Relaxed structures from a DFT study of gaseous TiCl3(acac); name: (acetylacetonato)trichlorotitanium

They can include metastable forms and fragments. An ion may have rearranged or come apart. Learned potentials proposed many of the starting structures.

The neutral form of TiCl3(acac) (5 C, 3 Cl, 7 H, 2 O and 1 Ti atoms, singlet), relaxed in ωB97X-D3(BJ):
18
pbc="F F F"
Ti 1.137 1.523 1.403
Cl 3.217 1.635 0.715
Cl 0 3.399 1.409
Cl 1.563 1.447 3.577
C -0.903 -2.201 1.389
C -0.372 -0.967 0.723
O 0.248 -0.149 1.521
C -0.531 -0.723 -0.628
C -0.014 0.457 -1.218
C -0.182 0.731 -2.685
O 0.608 1.329 -0.549
H -1.417 -2.863 0.681
H -1.595 -1.904 2.192
H -0.067 -2.738 1.863
H -1.061 -1.447 -1.247
H 0.813 0.857 -3.137
H -0.727 -0.071 -3.201
H -0.719 1.684 -2.807

The cation of TiCl3(acac) (5 C, 3 Cl, 7 H, 2 O and 1 Ti atoms, charge +1, doublet), relaxed in ωB97X-D3(BJ):
18
pbc="F F F"
Ti 1.394 1.531 1.466
Cl 3.364 1.574 0.626
Cl 0.395 3.425 1.451
Cl 1.82 1.284 3.558
C -1.01 -2.183 1.399
C -0.378 -0.964 0.824
O 0.313 -0.219 1.544
C -0.59 -0.653 -0.592
C -0.001 0.529 -1.239
C -0.254 0.759 -2.691
O 0.689 1.307 -0.574
H -0.752 -3.065 0.79
H -2.107 -2.071 1.352
H -0.695 -2.326 2.439
H -1.21 -1.331 -1.186
H 0.244 1.678 -3.023
H 0.117 -0.102 -3.272
H -1.34 0.829 -2.872

The anion of TiCl3(acac) (5 C, 3 Cl, 7 H, 2 O and 1 Ti atoms, charge -1, doublet), relaxed in ωB97X-D3(BJ):
18
pbc="F F F"
Ti 1.292 1.942 0.7
Cl 3.264 2.163 -0.477
Cl -0.441 3.484 0.57
Cl 2.162 2.613 2.777
C -0.532 -1.739 2.073
C -0.148 -0.711 1.034
O 0.549 0.264 1.482
C -0.547 -0.863 -0.291
C -0.198 0.084 -1.295
C -0.645 -0.145 -2.723
O 0.469 1.118 -1.08
H -1.124 -2.563 1.65
H -1.107 -1.24 2.868
H 0.384 -2.139 2.535
H -1.142 -1.734 -0.568
H 0.241 -0.148 -3.376
H -1.2 -1.086 -2.849
H -1.279 0.701 -3.031

The neutral form of TiCl2(acac) (5 C, 2 Cl, 7 H, 2 O and 1 Ti atoms, doublet), relaxed in ωB97X-D3(BJ):
17
pbc="F F F"
Ti -2.437 0.338 -0.076
Cl -3.886 -0.922 1.088
Cl -3.45 1.927 -1.298
C 1.117 1.48 1.975
C 0.294 0.755 0.952
O -0.969 0.993 0.982
C 0.878 -0.123 0.027
C 0.136 -0.812 -0.942
C 0.792 -1.744 -1.918
O -1.139 -0.691 -1.057
H 0.978 2.565 1.843
H 0.746 1.224 2.98
H 2.184 1.234 1.902
H 1.956 -0.275 0.063
H 1.877 -1.805 -1.77
H 0.576 -1.399 -2.941
H 0.346 -2.745 -1.81

The cation of TiCl2(acac) (5 C, 2 Cl, 7 H, 2 O and 1 Ti atoms, charge +1, singlet), relaxed in ωB97X-D3(BJ):
17
pbc="F F F"
Ti -1.515 1.747 0.621
Cl -0.879 3.784 0.693
Cl -3.553 1.362 1.128
C 1.246 -0.965 2.195
C 0.459 -0.305 1.121
O -0.358 0.639 1.522
C 0.561 -0.646 -0.23
C -0.183 -0.023 -1.236
C -0.08 -0.384 -2.674
O -1.033 0.935 -0.955
H 1.904 -1.749 1.801
H 1.844 -0.201 2.719
H 0.551 -1.393 2.935
H 1.252 -1.439 -0.513
H 0.226 0.509 -3.243
H 0.635 -1.198 -2.844
H -1.078 -0.674 -3.042

The anion of TiCl2(acac) (5 C, 2 Cl, 7 H, 2 O and 1 Ti atoms, charge -1, singlet), relaxed in ωB97X-D3(BJ):
17
pbc="F F F"
Ti -1.895 0.736 -1.282
Cl -2.885 -0.379 -3.071
Cl -3.071 2.714 -0.924
C -0.804 -1.506 2.135
C -0.573 -0.666 0.91
O -1.687 -0.308 0.253
C 0.693 -0.272 0.466
C 0.949 0.511 -0.665
C 2.327 0.914 -1.107
O -0.048 0.964 -1.441
H -1.439 -0.971 2.865
H 0.146 -1.767 2.626
H -1.332 -2.443 1.878
H 1.556 -0.603 1.052
H 2.426 2.015 -1.139
H 2.538 0.544 -2.127
H 3.098 0.516 -0.428
